Relaxed structures: Im-3m Nb(110) on I-42m Cu2ZnSiTe4(001)

9 cells of Nb(110) on 2 of Cu2ZnSiTe4(001), with [1-1-1] along [110]; the film is strained by +4.3% and −1.7% in the plane and −1.9% along its normal. The learned potential PET-MAD placed the film on the substrate, for up to three pairs of terminations. DFT then relaxed up to 6 Å on each side of the interface, with the rest of the substrate held and the rest of the film rigid, and the same atoms of each slab alone.

The strained slab of Im-3m Nb(110) alone (Nb45), relaxed in r2SCAN+rVV10:
45
Lattice="5.952 5.952 0 -5.952 5.952 0 0 0 22.4" pbc="T T F"
Nb -0.216 2.534 6.682
Nb 1.768 4.518 6.682
Nb -1.539 5.179 6.682
Nb -4.846 5.841 6.682
Nb 3.752 6.502 6.682
Nb 0.445 7.163 6.682
Nb -2.862 7.825 6.682
Nb 2.429 9.148 6.682
Nb -0.878 9.809 6.682
Nb 1.439 2.204 8.902
Nb -1.868 2.865 8.902
Nb 3.423 4.188 8.902
Nb 0.116 4.849 8.902
Nb -3.191 5.51 8.902
Nb 5.407 6.172 8.902
Nb 2.1 6.833 8.902
Nb -1.207 7.494 8.902
Nb 0.777 9.478 8.902
Nb -0.214 2.534 11.196
Nb 1.77 4.518 11.196
Nb -1.536 5.179 11.196
Nb -4.843 5.841 11.196
Nb 3.754 6.502 11.196
Nb 0.448 7.163 11.196
Nb -2.859 7.825 11.196
Nb 2.432 9.147 11.196
Nb -0.875 9.809 11.196
Nb 1.437 2.206 13.508
Nb -1.869 2.867 13.508
Nb 3.421 4.19 13.508
Nb 0.115 4.851 13.508
Nb -3.192 5.512 13.508
Nb 5.405 6.174 13.508
Nb 2.099 6.835 13.508
Nb -1.208 7.496 13.508
Nb 0.776 9.48 13.508
Nb -0.221 2.537 15.698
Nb 1.763 4.521 15.698
Nb -1.543 5.182 15.698
Nb -4.85 5.844 15.698
Nb 3.747 6.505 15.698
Nb 0.441 7.166 15.698
Nb -2.866 7.828 15.698
Nb 2.425 9.15 15.698
Nb -0.882 9.812 15.698
